Relaxed structures: I-42d CdSnP2(110) on R-3m RbNdSe2(10-11)

3 cells of CdSnP2(110) on 4 of RbNdSe2(10-11), with [1-10] along [01-1-1]; the film is strained by −0.2% and −3.7% in the plane and +1.8% along its normal. The learned potential PET-MAD placed the film on the substrate, for up to three pairs of terminations. DFT then relaxed up to 6 Å on each side of the interface, with the rest of the substrate held and the rest of the film rigid, and the same atoms of each slab alone.

The slab of R-3m RbNdSe2(10-11) alone (20 Nd, 20 Rb and 40 Se atoms), relaxed in r2SCAN+rVV10:
80
Lattice="-2.1719 8.0229 0 -15.2035 -8.0229 0 0 0 32" pbc="T T F"
Rb -10.895 -2.802 6.527
Rb -4.379 5.221 6.527
Se -12.994 -0.401 7.41
Se -4.306 -0.401 7.41
Se -8.725 -0.468 7.453
Se -2.209 7.554 7.453
Nd -15.219 1.044 8.554
Nd -6.531 1.044 8.554
Nd -10.844 1.128 8.601
Nd -2.156 1.128 8.601
Se -10.884 -4.955 9.397
Se -4.368 3.068 9.397
Se -15.178 -5.023 9.458
Se -8.662 3 9.458
Rb -13.07 -2.456 10.232
Rb -8.645 -2.474 10.249
Rb -2.129 5.549 10.249
Rb -6.554 5.567 10.232
Se -15.193 0.059 11.298
Se -10.869 0.055 11.306
Se -6.505 0.059 11.298
Se -2.181 0.055 11.306
Nd -15.203 -6.069 12.252
Nd -13.032 1.953 12.252
Nd -8.688 1.953 12.252
Nd -4.344 1.953 12.252
Se -13.032 -4.282 13.239
Se -8.688 -4.282 13.239
Se -6.516 3.741 13.239
Se -2.172 3.741 13.239
Rb -15.204 -1.764 14.11
Rb -10.86 -1.764 14.11
Rb -6.516 -1.764 14.11
Rb -4.344 6.259 14.11
Se -15.204 -7.269 14.981
Se -13.032 0.754 14.981
Se -8.688 0.754 14.981
Se -4.344 0.754 14.981
Nd -13.032 -5.481 15.968
Nd -10.86 2.541 15.968
Nd -6.516 2.541 15.968
Nd -2.172 2.541 15.968
Se -15.204 -3.694 16.954
Se -10.86 -3.694 16.954
Se -8.688 4.329 16.954
Se -4.344 4.329 16.954
Rb -13.032 -1.176 17.825
Rb -8.688 -1.176 17.825
Rb -4.344 -1.176 17.825
Rb -2.172 6.847 17.825
Se -13.032 -6.681 18.697
Se -10.86 1.342 18.697
Se -6.516 1.342 18.697
Se -2.172 1.342 18.697
Nd -15.206 -4.904 19.68
Nd -10.857 -4.923 19.683
Nd -8.69 3.119 19.68
Nd -4.341 3.1 19.683
Se -13.019 -3.04 20.577
Se -8.7 -3.042 20.588
Se -6.503 4.983 20.577
Se -2.184 4.981 20.588
Rb -15.252 -0.482 21.666
Rb -10.811 -0.498 21.684
Rb -6.564 -0.483 21.667
Rb -2.123 -0.498 21.683
Se -15.226 -5.969 22.431
Se -8.71 2.054 22.431
Se -13.011 1.985 22.502
Se -4.324 1.985 22.502
Nd -13.045 -4.086 23.216
Nd -6.529 3.937 23.216
Nd -8.672 -4.022 23.258
Nd -2.156 4.001 23.258
Se -15.169 -2.56 24.396
Se -10.892 -2.611 24.426
Se -6.482 -2.56 24.396
Se -4.376 5.412 24.426
Rb -13.009 -0.23 25.371
Rb -4.322 -0.23 25.371

The strained slab of I-42d CdSnP2(110) alone (33 Cd, 66 P and 33 Sn atoms), relaxed in r2SCAN+rVV10:
132
Lattice="-2.1719 8.0229 0 -15.2035 -8.0229 0 0 0 35.84" pbc="T T F"
P -12.098 -4.06 6.877
P -7.754 1.288 6.876
P -3.41 6.637 6.877
P -6.637 -2.816 7.162
P -13.153 -0.141 7.161
P -2.294 2.532 7.162
Sn -11.453 -1.893 7.699
Cd -6.045 -0.365 7.682
Sn -0.593 0.781 7.699
Cd -12.561 2.31 7.682
Sn -7.109 3.455 7.698
Cd -1.702 4.983 7.682
Cd -13.154 -4.307 9.256
Cd -8.81 1.042 9.255
Cd -4.466 6.391 9.256
P -14.059 -6.693 9.394
Sn -7.837 -3.021 9.363
P -9.715 -1.344 9.393
Sn -14.353 -0.347 9.362
Sn -3.494 2.327 9.363
P -5.371 4.005 9.393
P -15.151 -2.71 9.472
P -4.291 -0.036 9.473
P -10.807 2.639 9.472
P -11.896 -4.082 11.534
P -6.504 -2.692 11.483
P -13.021 -0.017 11.484
P -7.552 1.267 11.534
P -2.16 2.656 11.484
P -3.208 6.616 11.534
Cd -15.421 -7.013 11.571
Sn -16.499 -3.032 11.557
Cd -11.078 -1.664 11.571
Sn -5.639 -0.358 11.558
Sn -12.155 2.317 11.557
Cd -6.734 3.684 11.57
P -15.142 -2.737 13.632
P -4.282 -0.063 13.632
P -10.798 2.611 13.632
P -14.062 -6.688 13.704
Sn -13.229 -4.349 13.662
Cd -7.792 -3.011 13.66
P -9.719 -1.339 13.704
Cd -14.308 -0.336 13.66
Sn -8.885 0.999 13.662
Cd -3.448 2.338 13.66
P -5.375 4.009 13.704
Sn -4.541 6.348 13.662
Sn -15.4 -7.024 15.795
P -11.89 -4.014 15.754
Cd -16.481 -3.011 15.798
P -6.455 -2.738 15.826
Sn -11.056 -1.675 15.795
Cd -5.621 -0.337 15.798
P -12.971 -0.063 15.826
P -7.546 1.334 15.754
Cd -12.137 2.337 15.798
P -2.111 2.611 15.826
Sn -6.712 3.673 15.795
P -3.203 6.683 15.754
P -14.056 -6.749 17.889
Cd -13.222 -4.348 17.917
Sn -7.799 -3.012 17.919
P -9.712 -1.4 17.889
Sn -14.315 -0.338 17.919
Cd -8.878 1.001 17.917
Sn -3.455 2.337 17.919
P -5.369 3.948 17.889
Cd -4.534 6.349 17.917
P -15.148 -2.677 17.961
P -4.289 -0.002 17.961
P -10.805 2.672 17.961
P -6.46 -2.677 20.012
P -12.976 -0.003 20.012
P -2.116 2.672 20.012
Cd -15.395 -7.023 20.055
P -11.885 -4.075 20.083
Sn -16.486 -3.012 20.052
Cd -11.051 -1.674 20.055
Sn -5.626 -0.338 20.052
P -7.541 1.274 20.083
Sn -12.142 2.336 20.052
Cd -6.707 3.675 20.055
P -3.197 6.622 20.083
P -15.142 -2.737 22.146
P -4.282 -0.063 22.146
P -10.798 2.611 22.146
P -14.062 -6.688 22.218
Sn -13.229 -4.349 22.176
Cd -7.792 -3.011 22.174
P -9.719 -1.339 22.218
Cd -14.308 -0.336 22.174
Sn -8.885 0.999 22.176
Cd -3.448 2.338 22.174
P -5.375 4.009 22.218
Sn -4.541 6.348 22.176
Sn -15.415 -7.016 24.288
P -11.929 -4.009 24.309
Cd -16.516 -3.011 24.271
P -6.482 -2.742 24.342
Sn -11.071 -1.667 24.288
Cd -5.656 -0.336 24.271
P -12.998 -0.068 24.342
P -7.585 1.34 24.309
Cd -12.172 2.338 24.271
P -2.138 2.607 24.342
Sn -6.727 3.681 24.288
P -3.242 6.688 24.309
P -14.048 -6.722 26.359
Sn -7.842 -3.046 26.449
P -9.704 -1.373 26.359
Sn -14.357 -0.372 26.449
Sn -3.498 2.303 26.449
P -5.36 3.975 26.359
P -15.161 -2.733 26.453
P -4.301 -0.059 26.453
P -10.817 2.615 26.453
Cd -13.163 -4.337 26.588
Cd -8.819 1.011 26.588
Cd -4.475 6.36 26.588
Cd -11.423 -1.838 28.15
Sn -6.081 -0.341 28.159
Cd -0.563 0.837 28.15
Sn -12.597 2.333 28.159
Cd -7.079 3.511 28.15
Sn -1.737 5.007 28.159
P -6.681 -2.705 28.655
P -13.197 -0.031 28.655
P -2.337 2.644 28.655
P -12.077 -4.134 28.951
P -7.733 1.215 28.951
P -3.389 6.563 28.951
